Relaxed structures: P-4m2 AlGaAs2(112) [zincblende (110)] on F-43m ScPtSb(110)

2 cells of AlGaAs2(112) on 3 of ScPtSb(110), with [11-1] along [1-1-2]; the film is strained by −2.9% and −3.0% in the plane and +1.9% along its normal. The learned potential PET-MAD placed the film on the substrate, for up to three pairs of terminations. DFT then relaxed up to 6 Å on each side of the interface, with the rest of the substrate held and the rest of the film rigid, and the same atoms of each slab alone.

The interface (22 Al, 44 As, 22 Ga, 30 Pt, 30 Sb and 30 Sc atoms), relaxed in r2SCAN+rVV10:
178
Lattice="4.482 6.3384 0 -8.9639 6.3384 0 0 0 57.6" pbc="T T F"
Sb -6.72 6.236 7.141
Sb -2.238 6.236 7.141
Sb 2.244 6.236 7.141
Sc -2.238 3.084 7.42
Sc -6.72 9.422 7.42
Sc -2.238 9.422 7.42
Pt 0.001 1.497 7.503
Pt -4.481 7.836 7.503
Pt 0.001 7.836 7.503
Sb -4.482 3.183 9.572
Sb 0 3.183 9.572
Pt -2.244 4.739 9.569
Pt 2.238 4.739 9.569
Sc -4.481 6.318 9.553
Sc 0.001 6.318 9.553
Sb -4.482 9.521 9.572
Pt -2.244 11.078 9.569
Sc -4.481 12.657 9.553
Pt 0 1.585 11.805
Sc -2.241 3.169 11.805
Sc 2.241 3.169 11.805
Sb -6.723 6.338 11.805
Sb -2.241 6.338 11.805
Sb 2.241 6.338 11.805
Pt -4.482 7.923 11.805
Pt 0 7.923 11.805
Sc -2.241 9.508 11.805
Sc 0 0 14.046
Sb -4.482 3.169 14.046
Sb 0 3.169 14.046
Pt -6.723 4.754 14.046
Pt -2.241 4.754 14.046
Pt 2.241 4.754 14.046
Sc -4.482 6.338 14.046
Sc 0 6.338 14.046
Sb -4.482 9.508 14.046
Pt 0 1.585 16.287
Sc -2.241 3.169 16.287
Sc 2.241 3.169 16.287
Sb -6.723 6.338 16.287
Sb -2.241 6.338 16.287
Sb 2.241 6.338 16.287
Pt -4.482 7.923 16.287
Pt 0 7.923 16.287
Sc -2.241 9.508 16.287
Sc 0 0 18.528
Sb -4.482 3.169 18.528
Sb 0 3.169 18.528
Pt -6.723 4.754 18.528
Pt -2.241 4.754 18.528
Pt 2.241 4.754 18.528
Sc -4.482 6.338 18.528
Sc 0 6.338 18.528
Sb -4.482 9.508 18.528
Pt 0 1.585 20.769
Sc -2.241 3.169 20.769
Sc 2.241 3.169 20.769
Sb -6.723 6.338 20.769
Sb -2.241 6.338 20.769
Sb 2.241 6.338 20.769
Pt -4.482 7.923 20.769
Pt 0 7.923 20.769
Sc -2.241 9.508 20.769
Sb -0.028 3.154 22.999
Pt 2.208 4.747 22.988
Pt -2.247 4.762 23.007
Sc -4.501 6.325 22.993
Sc -0.019 6.354 23.026
Sb -4.5 9.503 22.992
Sb -0.01 9.511 23.016
Pt -2.253 11.092 23.021
Sc -4.5 12.649 22.994
Pt -0.043 1.516 25.198
Sc 2.174 3.142 25.206
Sb 2.175 6.332 25.221
Sb -2.276 6.376 25.233
Pt -4.52 7.894 25.187
Sc -2.278 3.197 25.258
Sb -6.75 6.335 25.305
Pt -0.034 7.973 25.296
Sc -2.25 9.533 25.265
Sb -4.48 9.599 27.25
Sb -0.094 3.104 27.379
Pt 2.1 4.793 27.393
Pt -2.352 4.917 27.417
Sb -4.463 3.295 27.548
Sc 4.321 6.303 27.514
Sc -0.071 6.383 27.526
Pt -6.651 4.829 27.583
Sc -4.5 6.581 27.6
Ga 1.303 5.383 29.684
As -6.285 7.919 29.712
As 0.854 8.043 29.681
Al -1.378 2.701 29.773
As -1.351 5.117 29.79
Ga -4.145 9.007 29.941
As -3.944 11.424 29.854
Al -6.081 5.556 30.018
As -2.634 8.169 31.731
Al -2.507 5.766 31.807
Ga -0.282 8.781 31.756
As -0.392 1.848 31.884
As -4.738 4.841 31.869
As 1.968 4.83 31.934
Al -7.004 8.729 31.886
Ga -4.797 12.149 32.043
Ga -1.48 2.55 33.933
As -1.494 4.958 33.894
Ga -5.857 5.655 33.896
Al 0.803 5.655 33.91
As -5.91 8.056 33.935
As 0.74 8.056 33.874
Al -3.635 8.842 33.871
As -3.655 11.248 33.954
As -0.352 1.73 35.949
As -4.834 4.9 35.949
Al -0.314 8.839 35.948
Al -4.796 12.009 35.948
As 1.89 4.912 35.952
Ga -2.559 5.678 35.952
As -2.592 8.081 35.952
Ga -7.041 8.847 35.952
Al -1.439 2.495 37.988
As -1.476 4.894 37.989
Al -5.921 5.664 37.988
Ga 0.798 5.672 37.992
As -5.958 8.063 37.989
As 0.765 8.075 37.992
Ga -3.684 8.841 37.992
As -3.717 11.245 37.992
As -0.36 1.731 40.032
As -4.841 4.9 40.032
As 1.881 4.888 40.029
Al -2.564 5.659 40.028
As -2.601 8.057 40.029
Al -7.046 8.828 40.028
Ga -0.327 8.836 40.032
Ga -4.809 12.005 40.032
Ga -1.451 2.491 42.072
As -1.484 4.894 42.072
Ga -5.933 5.66 42.072
Al 0.794 5.653 42.068
As -5.966 8.064 42.072
As 0.756 8.051 42.069
Al -3.688 8.822 42.068
As -3.726 11.221 42.069
As -0.368 1.707 44.109
As -4.85 4.876 44.109
As 1.873 4.889 44.112
Ga -2.576 5.655 44.112
As -2.609 8.058 44.112
Ga -7.058 8.824 44.112
Al -0.331 8.816 44.108
Al -4.813 11.985 44.108
Al -1.46 2.495 46.12
Al -5.942 5.664 46.12
Ga 0.763 5.668 46.122
Ga -3.719 8.837 46.122
As -1.52 4.899 46.177
As -6.002 8.068 46.177
As 0.737 8.078 46.165
As -3.744 11.247 46.165
As -0.359 1.72 48.148
As -4.841 4.889 48.148
As 1.863 4.885 48.156
As -2.619 8.054 48.156
Al -2.555 5.651 48.296
Al -7.037 8.82 48.296
Ga -0.332 8.812 48.275
Ga -4.814 11.981 48.275
Ga -1.815 2.727 49.772
Ga -6.297 5.897 49.772
Al 0.435 5.915 49.793
Al -4.047 9.084 49.793
As -1.656 4.998 50.484
As -6.138 8.167 50.484
As 0.57 8.193 50.492
As -3.911 11.362 50.492

The strained slab of P-4m2 AlGaAs2(112) [zincblende (110)] alone (22 Al, 44 As and 22 Ga atoms), relaxed in r2SCAN+rVV10:
88
Lattice="4.482 6.3384 0 -8.9639 6.3384 0 0 0 34.56" pbc="T T F"
As -1.828 5.022 6.809
As -6.31 8.191 6.809
As 0.392 8.2 6.806
As -4.09 11.369 6.805
Al -1.987 2.746 7.516
Al -6.469 5.915 7.516
Ga 0.266 5.926 7.52
Ga -4.216 9.095 7.519
Al 1.746 2.487 9.005
Al -2.736 5.657 9.005
Ga 3.986 5.671 9.024
Ga -0.496 8.84 9.025
As -0.548 1.744 9.153
As -5.029 4.913 9.153
As 1.698 4.9 9.153
As -2.784 8.07 9.153
As -1.694 4.936 11.127
As -6.176 8.105 11.127
As 0.55 8.089 11.131
As -3.932 11.258 11.131
Ga -1.65 2.526 11.191
Ga -6.132 5.695 11.191
Al 0.597 5.681 11.185
Al -3.885 8.85 11.185
As -0.545 1.739 13.199
Ga 1.729 2.517 13.202
As -5.027 4.908 13.199
As 1.696 4.92 13.203
Ga -2.753 5.686 13.202
Al 3.974 5.679 13.199
As -2.786 8.09 13.203
Al -0.508 8.848 13.199
Al -1.633 2.503 15.239
As -1.67 4.902 15.239
Al -6.114 5.673 15.239
Ga 0.604 5.681 15.242
As -6.152 8.071 15.239
As 0.571 8.084 15.243
Ga -3.878 8.85 15.242
As -3.911 11.253 15.243
As -0.553 1.74 17.283
Al 1.725 2.498 17.279
As -5.035 4.909 17.283
As 1.687 4.896 17.279
Al -2.757 5.667 17.279
Ga 3.962 5.675 17.282
As -2.795 8.066 17.279
Ga -0.52 8.844 17.282
Ga -1.645 2.5 19.322
As -1.678 4.903 19.323
Ga -6.127 5.669 19.322
Al 0.6 5.661 19.319
As -6.16 8.072 19.323
As 0.563 8.06 19.32
Al -3.882 8.83 19.319
As -3.919 11.229 19.32
As -0.562 1.715 21.359
Ga 1.713 2.494 21.363
As -5.044 4.885 21.359
As 1.68 4.897 21.363
Ga -2.769 5.663 21.363
Al 3.958 5.655 21.359
As -2.802 8.066 21.363
Al -0.524 8.825 21.359
Al -1.653 2.503 23.371
As -1.714 4.907 23.428
Al -6.135 5.672 23.371
Ga 0.569 5.676 23.373
As -6.196 8.076 23.428
As 0.544 8.086 23.416
Ga -3.913 8.845 23.373
As -3.938 11.255 23.416
As -0.553 1.728 25.398
As -5.035 4.897 25.398
As 1.669 4.893 25.406
As -2.813 8.062 25.406
Al 1.733 2.49 25.547
Al -2.749 5.659 25.547
Ga 3.957 5.651 25.526
Ga -0.525 8.82 25.526
Ga -2.008 2.736 27.022
Ga -6.49 5.905 27.022
Al 0.241 5.923 27.044
Al -4.24 9.093 27.044
As -1.849 5.006 27.735
As -6.331 8.175 27.735
As 0.377 8.201 27.742
As -4.105 11.37 27.742
